Relaxed structures: P41212 Ti5Si4(100) on P21/c BaO2H2(011)

1 cell of Ti5Si4(100) on 1 of BaO2H2(011), with [010] along [100]; the film is strained by +3.3% and −3.4% in the plane and +0.2% along its normal. The learned potential PET-MAD placed the film on the substrate, for up to three pairs of terminations. DFT then relaxed up to 6 Å on each side of the interface, with the rest of the substrate held and the rest of the film rigid, and the same atoms of each slab alone.

The interface (32 Ba, 64 H, 64 O, 32 Si and 40 Ti atoms), relaxed in r2SCAN+rVV10:
232
Lattice="6.6983 0 0 -0.807 12.0897 0 0 0 51.84" pbc="T T F"
H 0.296 2.465 6.629
O 0.611 2.247 7.509
H 2.842 0.252 7.573
H 5.548 6.707 7.8
O -0.43 7.239 8.162
H 4.317 8.897 8.196
O 3.324 0.308 8.397
H 5.782 3.124 8.587
Ba 1.996 6.856 8.56
O 3.669 8.952 8.916
Ba 5.923 0.501 8.955
Ba 2.517 2.836 9.161
O 5.187 3.073 9.362
H 4.456 4.748 9.6
H -0.016 4.615 9.726
O 3.781 5.45 9.68
H 5.259 9.907 9.692
O -0.679 10.323 10.13
O 0.769 4.774 10.274
Ba 1.974 10.54 10.268
Ba 5.496 7.474 10.713
O 0.969 1.363 10.908
O 1.511 7.799 10.882
O 4.491 0.351 11.315
H 2.325 8.181 11.292
H 1.346 0.725 11.539
H 3.896 1.108 11.45
H 2.266 2.383 11.646
O 3.081 2.849 11.918
Ba 5.775 3.028 11.999
O 3.606 9.017 12.118
Ba 2.436 5.49 12.196
H 0.682 8.49 12.525
H 2.221 11.867 12.642
Ba 5.387 10.993 12.746
O 5.029 5.689 12.773
H 3.256 8.543 12.896
O 1.296 11.655 12.853
H 5.938 5.52 13.048
O 0.1 8.631 13.291
O 0.707 4.378 13.824
H 1.555 7.536 14.019
O 6.219 1.338 14.237
H 4.282 4.524 14.176
Ba 2.124 1.996 14.335
O 2.466 7.323 14.307
H 5.308 1.09 14.495
H 0.1 4.533 14.573
O 3.903 4.047 14.941
Ba 5.07 7.532 14.939
Ba 1.773 10.023 15.044
O 4.441 10.141 15.226
H 5.256 10.62 15.517
H 0.278 0.185 15.614
O 3.853 0.558 15.698
H 3.653 11.882 15.672
H 5.195 4.9 15.791
O 6.01 5.268 16.214
O -0.15 11.602 16.214
Ba 1.979 5.467 16.299
Ba 5.526 2.522 16.773
O 1.496 2.721 16.858
O 0.15 8.477 16.857
H 2.31 3.09 17.281
O 3.652 7.432 17.374
H 3.045 8.197 17.399
H 0.529 7.804 17.458
H 1.442 9.459 17.554
O 2.257 9.938 17.845
Ba 4.925 10.056 18.027
Ba 2.435 0.458 18.132
O 3.603 3.943 18.13
H 0.707 3.456 18.498
H 2.197 6.899 18.577
Ba 5.381 5.994 18.736
O 5.039 0.666 18.764
O 1.287 6.652 18.834
H 3.223 3.465 18.895
H 5.95 0.454 19.052
O 0.1 3.611 19.248
O -0.101 11.448 19.781
H 1.555 2.516 19.977
H 3.475 11.594 20.134
O 5.412 8.408 20.194
O 2.466 2.304 20.264
Ba 1.318 9.066 20.293
H 4.501 8.16 20.452
H -0.707 11.603 20.531
Ba 5.07 2.512 20.896
O 3.096 11.117 20.898
Ba 1.773 5.003 21.002
O 4.441 5.121 21.184
H 5.256 5.601 21.475
H 3.653 6.862 21.63
H 6.169 7.255 21.571
O 3.046 7.628 21.655
H 4.388 11.97 21.748
O 6.01 0.248 22.171
O -0.15 6.582 22.172
Ba 1.979 0.447 22.256
Ba 4.719 9.592 22.73
O 0.15 3.457 22.815
O 0.689 9.791 22.815
H 1.503 10.159 23.238
O 3.652 2.412 23.331
H 0.529 2.784 23.415
H 3.046 3.177 23.356
H 1.442 4.439 23.511
O 2.257 4.918 23.802
Ba 4.925 5.036 23.984
Ba 1.628 7.527 24.09
O 2.796 11.013 24.088
H 2.197 1.88 24.534
H -0.1 10.526 24.456
Ba 5.381 0.974 24.694
O 4.232 7.736 24.722
O 1.287 1.632 24.792
H 2.416 10.535 24.852
H 5.143 7.524 25.009
O -0.707 10.681 25.205
O -0.077 6.381 25.718
H 0.765 9.58 25.952
H 3.466 6.551 26.096
O 5.39 3.367 26.212
O 1.673 9.377 26.241
Ba 1.293 4.057 26.315
H 4.48 3.12 26.452
H 6.056 6.596 26.485
Ba 4.29 9.58 26.806
O 3.086 6.079 26.859
Ba 0.899 12.058 27.048
O 4.404 0.122 27.108
H 5.165 0.649 27.421
H 3.558 1.898 27.728
H 6.109 2.283 27.657
H 4.442 6.955 27.678
O 2.951 2.652 27.791
O 5.294 7.273 28.047
Ba 1.26 7.55 28.246
O 6.444 1.65 28.32
Ba 4.653 4.647 28.721
O 5.961 10.308 28.709
O 0.638 4.747 28.972
O 3.014 9.58 29.212
H 2.364 10.307 29.172
H -0.017 10.471 29.336
H 1.387 5.172 29.436
O 1.577 12.072 29.585
Ba 4.971 0.001 29.899
O 2.964 6.267 29.928
Ba 1.49 2.428 30.212
H 1.864 9.082 30.352
H 1.225 11.735 30.432
Ba 4.968 8.259 30.521
H 5.03 2.738 30.792
O 4.058 2.773 30.761
O 1.011 8.878 30.817
H 2.729 6.238 30.869
H 2.779 11.248 32.308
O 6.106 2.818 32.385
Si -0.167 11.704 32.476
Ti 1.317 9.539 32.617
Ti 4.169 3.121 32.761
Si 4.454 5.632 33.157
Ti 4.361 10.57 33.22
Ti 0.061 4.409 33.329
Ti 2.834 0.404 33.681
Si 1.085 7.057 33.71
Ti 6.372 1.509 33.903
Ti 3.448 7.939 33.982
Si 5.976 8.688 34.007
Si 2.041 2.894 34.192
Si 2.432 10.178 34.848
Si 4.888 4.128 34.977
Ti -0.036 10.974 35.031
Ti 2.508 5.363 35.138
Ti 5.806 6.462 35.212
Si 4 11.991 35.277
Si 1.539 1.147 35.84
Ti 4.6 9.538 36.05
Ti 0.345 3.433 36.099
Ti 3.817 2.272 36.245
Ti 1.317 8.338 36.213
Si 3.756 7.201 36.487
Si 0.543 5.86 37.133
Ti 6.27 0.383 37.183
Ti 2.105 11.379 37.179
Ti 4.779 4.962 37.368
Si 2.304 4.187 37.502
Si -0.19 10.042 37.534
Si 3.268 8.889 38.125
Si 5.786 2.709 38.16
Ti 1.625 1.93 38.366
Ti 5.731 7.584 38.453
Si 4.211 0.992 38.568
Ti 2.504 6.481 38.557
Si 0.113 11.752 39.218
Ti 3.695 3.378 39.452
Ti 0.271 4.568 39.522
Ti 1.285 9.454 39.498
Ti 4.493 10.605 39.553
Si 4.538 5.736 39.828
Si 1.031 7.031 40.445
Ti 2.846 0.504 40.545
Ti 6.18 1.55 40.508
Ti 3.509 7.977 40.621
Si 5.968 8.739 40.807
Si 1.754 2.899 40.898
Si 2.538 10.238 41.438
Si 5.067 4.049 41.483
Ti -0.016 11 41.672
Ti 2.573 5.324 41.764
Ti 5.79 6.463 41.916
Si 4.108 11.96 41.912
Si 1.427 1.179 42.565
Ti 1.299 8.379 42.749
Ti 3.772 2.33 42.817
Ti 4.617 9.548 42.792
Ti 0.317 3.477 42.944
Si 3.696 7.196 43.084
Ti 2.158 11.449 43.668
Si 0.61 5.977 43.849
Ti 6.204 0.28 43.958
Ti 4.803 5.007 44.041
Si 2.438 4.18 44.202
Si -0.014 10.101 44.19
Ti 5.55 7.721 44.728
Si 3.103 8.92 44.725
Si 5.689 2.623 44.91
Ti 1.649 1.896 44.977
Si 4.045 1.006 45.216
Ti 2.643 6.518 45.209

The slab of P21/c BaO2H2(011) alone (32 Ba, 64 H and 64 O atoms), relaxed in r2SCAN+rVV10:
160
Lattice="6.6983 0 0 -0.807 12.0897 0 0 0 40.32" pbc="T T F"
H 0.296 2.465 7.245
O 0.611 2.247 8.124
H 2.842 0.252 8.189
H 5.548 6.707 8.416
O -0.43 7.239 8.778
H 4.317 8.897 8.812
O 3.324 0.308 9.012
H 5.782 3.124 9.203
Ba 1.996 6.856 9.175
O 3.669 8.952 9.532
Ba 5.923 0.501 9.57
Ba 2.517 2.836 9.776
O 5.187 3.073 9.977
H 4.456 4.748 10.216
H -0.016 4.615 10.342
O 3.781 5.45 10.296
H 5.259 9.907 10.307
O -0.679 10.323 10.746
O 0.769 4.774 10.889
Ba 1.974 10.54 10.883
Ba 5.496 7.474 11.328
O 0.969 1.363 11.524
O 1.511 7.799 11.498
O 4.491 0.351 11.93
H 2.325 8.181 11.908
H 3.896 1.108 12.066
H 1.346 0.725 12.155
H 2.266 2.383 12.261
O 3.081 2.849 12.534
Ba 5.775 3.028 12.614
O 3.606 9.017 12.734
Ba 2.436 5.49 12.812
H 0.682 8.49 13.141
H 2.221 11.867 13.257
O 5.029 5.689 13.388
Ba 5.387 10.993 13.362
H 3.256 8.543 13.512
O 1.296 11.655 13.469
H 5.938 5.52 13.664
O 0.1 8.631 13.906
O 0.707 4.378 14.439
H 1.555 7.536 14.635
H 4.282 4.524 14.792
O 6.219 1.338 14.852
O 2.466 7.323 14.922
Ba 2.124 1.996 14.951
H 5.308 1.09 15.11
H 0.1 4.533 15.189
O 3.903 4.047 15.557
Ba 5.07 7.532 15.555
Ba 1.773 10.023 15.66
O 4.441 10.141 15.842
H 5.256 10.62 16.133
H 0.278 0.185 16.229
O 3.853 0.558 16.313
H 3.653 11.882 16.288
H 5.195 4.9 16.406
O 6.01 5.268 16.829
O -0.15 11.602 16.83
Ba 1.979 5.467 16.914
Ba 5.526 2.522 17.388
O 1.496 2.721 17.473
O 0.15 8.477 17.473
H 2.31 3.09 17.896
O 3.652 7.432 17.989
H 3.045 8.197 18.015
H 0.529 7.804 18.073
H 1.442 9.459 18.17
O 2.257 9.938 18.46
Ba 4.925 10.056 18.642
Ba 2.435 0.458 18.748
O 3.603 3.943 18.746
H 0.707 3.456 19.114
H 2.197 6.899 19.192
O 5.039 0.666 19.38
Ba 5.381 5.994 19.352
H 3.223 3.465 19.511
O 1.287 6.652 19.45
H 5.95 0.454 19.668
O 0.1 3.611 19.863
O -0.101 11.448 20.396
H 1.555 2.516 20.592
H 3.475 11.594 20.749
O 5.412 8.408 20.81
O 2.466 2.304 20.88
Ba 1.318 9.066 20.908
H 4.501 8.16 21.068
H -0.707 11.603 21.146
Ba 5.07 2.512 21.512
O 3.096 11.117 21.514
Ba 1.773 5.003 21.617
O 4.441 5.121 21.799
H 5.256 5.601 22.09
H 3.653 6.862 22.245
H 6.169 7.255 22.187
O 3.046 7.628 22.27
H 4.388 11.97 22.363
O 6.01 0.248 22.787
O -0.15 6.582 22.787
Ba 1.979 0.447 22.872
Ba 4.719 9.592 23.345
O 0.15 3.457 23.43
O 0.689 9.791 23.43
O 3.652 2.412 23.947
H 1.503 10.159 23.854
H 0.529 2.784 24.031
H 3.046 3.177 23.972
H 1.442 4.439 24.127
O 2.257 4.918 24.418
Ba 4.925 5.036 24.6
Ba 1.628 7.527 24.705
O 2.796 11.013 24.703
H 2.197 1.88 25.149
H -0.1 10.526 25.071
Ba 5.381 0.974 25.309
O 4.232 7.736 25.337
O 1.287 1.632 25.407
H 2.416 10.535 25.468
H 5.143 7.524 25.625
O -0.707 10.681 25.821
O -0.094 6.41 26.343
H 0.76 9.56 26.561
H 3.449 6.524 26.73
O 5.39 3.387 26.798
Ba 1.303 4.056 26.896
O 1.669 9.374 26.856
H 4.474 3.151 27.019
H 6.027 6.567 27.11
O 3.081 6.049 27.495
Ba 4.267 9.563 27.454
Ba 0.944 12.023 27.641
O 4.419 0.107 27.723
H 5.237 0.584 27.982
H 6.16 2.23 28.125
H 3.612 1.844 28.208
O 2.995 2.586 28.325
H 4.378 6.879 28.318
O 6.546 1.563 28.724
O 5.192 7.252 28.733
Ba 1.202 7.575 28.922
Ba 4.679 4.533 29.351
O 5.935 10.195 29.439
O 0.662 4.711 29.477
H 0.013 10.544 29.9
H 1.39 5.133 29.965
O 2.921 9.58 29.952
H 2.231 10.258 30.08
O 1.471 11.972 30.317
Ba 4.969 0.111 30.465
Ba 1.568 2.461 30.68
O 3.006 6.111 30.708
Ba 4.727 8.171 31.074
H 0.86 11.909 31.073
O 4.182 2.632 31.189
H 2.313 6.311 31.356
O 0.468 7.682 31.51
H 1.115 8.303 31.858
H 4.604 2.718 32.05
O 0.179 0.717 32.128
H 0.321 0.579 33.067

The strained slab of P41212 Ti5Si4(100) alone (32 Si and 40 Ti atoms), relaxed in r2SCAN+rVV10:
72
Lattice="6.6983 0 0 -0.807 12.0897 0 0 0 25.92" pbc="T T F"
Si -0.057 11.879 6.564
Ti 4.011 3.04 6.917
Ti 1.231 9.703 6.863
Si 4.486 5.504 7.202
Ti 4.537 10.615 7.219
Ti 0.213 4.515 7.36
Si 1.141 7.093 7.75
Ti 2.865 0.457 7.865
Ti 3.517 7.918 8.003
Ti 6.283 1.628 8.106
Si 6.006 8.69 8.108
Si 1.97 2.91 8.292
Si 2.543 10.192 8.864
Si 5.02 3.984 8.962
Ti 0.024 10.982 9.108
Ti 2.596 5.343 9.215
Ti 5.845 6.399 9.219
Si 4.082 11.97 9.342
Si 1.552 1.159 9.951
Ti 4.641 9.537 10.145
Ti 0.392 3.457 10.232
Ti 1.386 8.346 10.247
Ti 3.851 2.28 10.338
Si 3.82 7.194 10.548
Si 0.592 5.885 11.19
Ti 2.168 11.366 11.242
Ti 6.301 0.36 11.289
Ti 4.83 4.95 11.422
Si 2.362 4.19 11.581
Si -0.127 10.032 11.604
Si 5.833 2.704 12.24
Si 3.315 8.884 12.205
Ti 1.672 1.925 12.446
Ti 5.778 7.579 12.533
Si 4.258 0.987 12.648
Ti 2.55 6.476 12.637
Si 0.16 11.747 13.298
Ti 3.743 3.373 13.532
Ti 0.318 4.563 13.602
Ti 1.332 9.449 13.578
Ti 4.54 10.6 13.633
Si 4.585 5.731 13.908
Si 1.078 7.026 14.525
Ti 2.893 0.499 14.625
Ti 6.227 1.545 14.588
Ti 3.556 7.972 14.7
Si 6.015 8.735 14.886
Si 1.8 2.894 14.978
Si 2.585 10.233 15.518
Si 5.114 4.044 15.563
Ti 2.62 5.319 15.844
Ti 0.031 10.995 15.752
Ti 5.837 6.458 15.996
Si 4.155 11.955 15.991
Si 1.474 1.174 16.645
Ti 1.346 8.374 16.829
Ti 3.819 2.325 16.896
Ti 4.664 9.543 16.872
Ti 0.364 3.472 17.024
Si 3.743 7.191 17.164
Ti 2.205 11.444 17.748
Si 0.657 5.972 17.929
Ti 6.251 0.275 18.038
Ti 4.85 5.002 18.121
Si 2.485 4.175 18.281
Si 0.033 10.096 18.27
Ti 5.597 7.716 18.808
Si 3.15 8.915 18.805
Si 5.736 2.618 18.99
Ti 1.696 1.891 19.057
Si 4.092 1.001 19.296
Ti 2.69 6.513 19.288

The interface (32 Ba, 64 H, 64 O, 32 Si and 40 Ti atoms), relaxed in r2SCAN+rVV10:
232
Lattice="6.6983 0 0 -0.807 12.0897 0 0 0 53.76" pbc="T T F"
H 0.296 2.465 7.456
O 0.611 2.247 8.335
H 2.842 0.252 8.4
H 5.548 6.707 8.627
O -0.43 7.239 8.989
H 4.317 8.897 9.023
O 3.324 0.308 9.224
H 5.782 3.124 9.414
Ba 1.996 6.856 9.386
O 3.669 8.952 9.743
Ba 5.923 0.501 9.781
Ba 2.517 2.836 9.987
O 5.187 3.073 10.188
H 4.456 4.748 10.427
O 3.781 5.45 10.507
H 5.259 9.907 10.519
H -0.016 4.615 10.553
O -0.679 10.323 10.957
O 0.769 4.774 11.1
Ba 1.974 10.54 11.095
Ba 5.496 7.474 11.54
O 0.969 1.363 11.735
O 1.511 7.799 11.709
O 4.491 0.351 12.142
H 2.325 8.181 12.119
H 3.896 1.108 12.277
H 1.346 0.725 12.366
H 2.266 2.383 12.473
O 3.081 2.849 12.745
Ba 5.775 3.028 12.825
O 3.606 9.017 12.945
Ba 2.436 5.49 13.023
H 0.682 8.49 13.352
H 2.221 11.867 13.468
O 5.029 5.689 13.6
Ba 5.387 10.993 13.573
H 3.256 8.543 13.723
O 1.296 11.655 13.68
H 5.938 5.52 13.875
O 0.1 8.631 14.117
O 0.707 4.378 14.65
H 1.555 7.536 14.846
H 4.282 4.524 15.003
O 6.219 1.338 15.064
O 2.466 7.323 15.134
Ba 2.124 1.996 15.162
H 5.308 1.09 15.322
H 0.1 4.533 15.4
O 3.903 4.047 15.768
Ba 5.07 7.532 15.766
Ba 1.773 10.023 15.871
O 4.441 10.141 16.053
H 5.256 10.62 16.344
H 0.278 0.185 16.441
O 3.853 0.558 16.524
H 3.653 11.882 16.499
H 5.195 4.9 16.617
O 6.01 5.268 17.041
O -0.15 11.602 17.041
Ba 1.979 5.467 17.126
Ba 5.526 2.522 17.599
O 1.496 2.721 17.684
O 0.15 8.477 17.684
H 2.31 3.09 18.108
O 3.652 7.432 18.201
H 3.045 8.197 18.226
H 0.529 7.804 18.285
H 1.442 9.459 18.381
O 2.257 9.938 18.672
Ba 4.925 10.056 18.854
Ba 2.435 0.458 18.959
O 3.603 3.943 18.957
H 0.707 3.456 19.325
H 2.197 6.899 19.403
O 5.039 0.666 19.591
Ba 5.381 5.994 19.563
H 3.223 3.465 19.722
O 1.287 6.652 19.661
H 5.95 0.454 19.879
O 0.1 3.611 20.075
O -0.101 11.448 20.608
H 1.555 2.516 20.803
O 5.412 8.408 21.021
H 3.475 11.594 20.96
O 2.466 2.304 21.091
Ba 1.318 9.066 21.119
H 4.501 8.16 21.279
H -0.707 11.603 21.357
Ba 5.07 2.512 21.723
O 3.096 11.117 21.725
Ba 1.773 5.003 21.829
O 4.441 5.121 22.01
H 5.256 5.601 22.301
H 6.169 7.255 22.398
H 3.653 6.862 22.456
O 3.046 7.628 22.482
H 4.388 11.97 22.575
O 6.01 0.248 22.998
O -0.15 6.582 22.998
Ba 1.979 0.447 23.083
O 0.15 3.457 23.641
Ba 4.719 9.592 23.557
O 0.689 9.791 23.642
H 1.503 10.159 24.065
O 3.652 2.412 24.158
H 0.529 2.784 24.242
H 3.046 3.177 24.183
H 1.442 4.439 24.338
O 2.257 4.918 24.629
Ba 4.925 5.036 24.811
Ba 1.628 7.527 24.916
O 2.796 11.013 24.914
H -0.1 10.526 25.282
H 2.197 1.88 25.361
Ba 5.381 0.974 25.52
O 4.232 7.736 25.548
O 1.287 1.632 25.619
H 2.416 10.535 25.679
H 5.143 7.524 25.836
O -0.707 10.681 26.032
O -0.109 6.429 26.596
H 0.766 9.624 26.717
O 5.405 3.43 26.988
H 3.477 6.551 27.008
O 1.668 9.389 27.01
H 4.497 3.176 27.235
Ba 1.332 4.042 27.157
H 5.932 6.499 27.309
Ba 4.274 9.534 27.71
O 3.049 6.096 27.754
Ba 0.948 12.064 27.819
O 4.45 0.07 27.921
H 5.262 0.557 28.188
H 6.143 2.245 28.272
H 3.661 1.846 28.406
O 3.04 2.59 28.457
H 4.342 6.925 28.692
O 6.558 1.609 28.883
Ba 1.098 7.585 28.928
O 5.182 7.251 29.077
Ba 4.782 4.503 29.584
O 6.017 10.18 29.638
O 0.803 4.806 29.751
H 0.029 10.722 30.035
O 2.893 9.291 30.148
H 2.24 9.984 30.337
O 1.379 11.92 30.412
Ba 4.829 0.089 30.648
H 0.888 5.302 30.58
Ba 1.587 2.447 30.96
O 4.194 2.623 31.24
H 1.272 11.736 31.365
Ba 5.035 8.478 31.533
H 1.686 8.093 31.582
O 1.091 7.316 31.663
H 3.274 5.813 31.869
O 4.243 5.884 31.947
H 4.357 2.787 32.182
O 6.586 0.882 32.361
H 6.29 1.669 32.903
Ti 1.208 6.928 33.58
Si 2.833 0.23 33.797
Ti -0.386 11.803 33.82
Ti 4.315 5.768 33.929
Si 3.753 10.717 33.981
Si 1.828 4.476 34.133
Si 0.82 9.41 34.424
Si 5.87 3.395 34.623
Ti 3.216 8.44 34.886
Ti 4.916 1.005 35.036
Si 5.851 7.542 34.959
Ti 1.536 2.007 35.188
Si 2.445 6.211 35.744
Ti 5.339 9.947 35.846
Ti 3.692 3.938 35.964
Ti 0.139 5.152 36.197
Ti 1.832 11.128 36.182
Si 0.189 0.204 36.357
Ti 1.05 8.14 36.949
Si 3.484 1.519 36.994
Ti 4.455 7.061 37.01
Ti 5.933 2.473 37.191
Si 1.72 3.238 37.407
Si 3.411 9.453 37.376
Si 4.894 4.728 38.015
Si -0.088 10.591 37.965
Ti 2.362 5.5 38.233
Ti 4.177 11.91 38.295
Ti 1.491 0.925 38.395
Si -0.244 6.48 38.448
Si 3.078 7.764 39.065
Ti 0.302 4.048 39.3
Ti 1.905 10.062 39.345
Ti 3.727 2.858 39.37
Ti 5.396 8.911 39.4
Si 6.158 1.69 39.675
Si 2.954 0.379 40.322
Ti 4.527 5.885 40.363
Ti 1.142 6.939 40.4
Ti -0.324 11.538 40.51
Si 2.235 4.547 40.727
Si 3.91 10.774 40.675
Si 5.652 3.409 41.317
Si 0.673 9.274 41.318
Ti 3.207 8.508 41.525
Ti 1.419 2.109 41.618
Ti 4.91 0.975 41.745
Si 5.782 7.564 41.774
Si 2.52 6.247 42.437
Ti 5.323 9.98 42.623
Ti 1.88 11.156 42.611
Ti 3.692 3.957 42.721
Ti 0.177 5.127 42.786
Si 0.284 0.252 42.984
Si 3.36 1.474 43.619
Ti 1.026 8.121 43.657
Ti 5.883 2.481 43.815
Ti 4.44 7.116 43.805
Si 3.31 9.5 43.948
Si 1.649 3.256 44.026
Si 0.097 10.591 44.6
Ti 4.274 11.872 44.711
Si 4.937 4.777 44.785
Ti 2.357 5.525 44.949
Ti 1.345 0.98 45.191
Si -0.1 6.422 45.29
Ti 5.177 9.036 45.645
Ti 3.658 2.811 45.724
Si 2.802 7.996 45.727
Ti 2.175 10.451 45.93
Ti 0.312 3.84 46.015
Si 5.848 1.617 46.349

The strained slab of P41212 Ti5Si4(100) alone (32 Si and 40 Ti atoms), relaxed in r2SCAN+rVV10:
72
Lattice="6.6983 0 0 -0.807 12.0897 0 0 0 25.92" pbc="T T F"
Ti 1.241 6.874 6.643
Si 2.74 0.325 6.668
Ti -0.428 11.521 6.788
Ti 4.278 5.723 7.001
Si 3.67 10.863 6.957
Si 1.877 4.472 7.085
Si 0.806 9.313 7.387
Si 5.918 3.42 7.522
Ti 3.233 8.438 7.733
Ti 4.884 1.105 7.842
Si 5.867 7.515 7.9
Ti 1.482 2.015 8.074
Si 2.442 6.234 8.717
Ti 5.311 9.936 8.78
Ti 3.717 3.965 8.896
Ti 0.14 5.165 9.124
Ti 1.8 11.136 9.057
Si 0.155 0.2 9.223
Si 3.469 1.53 9.87
Ti 4.455 7.068 9.926
Ti 1.033 8.147 9.893
Ti 5.927 2.479 10.096
Si 1.713 3.244 10.31
Si 3.378 9.452 10.272
Si 4.89 4.733 10.95
Si -0.104 10.603 10.876
Ti 2.353 5.504 11.166
Ti 4.155 11.919 11.204
Ti 1.479 0.927 11.29
Si -0.256 6.484 11.373
Si 3.068 7.767 11.978
Ti 0.292 4.051 12.213
Ti 3.717 2.861 12.283
Ti 5.386 8.914 12.313
Ti 1.895 10.065 12.258
Si 6.148 1.693 12.588
Si 2.944 0.382 13.236
Ti 4.517 5.887 13.276
Ti 1.133 6.942 13.313
Ti -0.334 11.541 13.423
Si 2.225 4.55 13.64
Si 3.901 10.777 13.588
Si 5.642 3.412 14.23
Si 0.664 9.277 14.231
Ti 3.197 8.511 14.438
Ti 1.409 2.112 14.531
Ti 4.901 0.977 14.658
Si 5.772 7.566 14.687
Si 2.51 6.25 15.35
Ti 5.313 9.983 15.537
Ti 1.87 11.159 15.524
Ti 3.682 3.96 15.634
Ti 0.167 5.13 15.699
Si 0.274 0.255 15.897
Si 3.351 1.477 16.532
Ti 1.017 8.124 16.57
Ti 5.873 2.484 16.728
Ti 4.43 7.119 16.718
Si 1.639 3.259 16.939
Si 3.3 9.503 16.861
Si 0.087 10.595 17.513
Ti 4.264 11.875 17.624
Si 4.927 4.78 17.698
Ti 2.347 5.528 17.862
Ti 1.335 0.983 18.104
Si -0.109 6.425 18.203
Ti 3.648 2.814 18.637
Si 2.792 7.999 18.64
Ti 5.167 9.039 18.558
Ti 2.165 10.454 18.843
Ti 0.302 3.843 18.928
Si 5.839 1.62 19.262
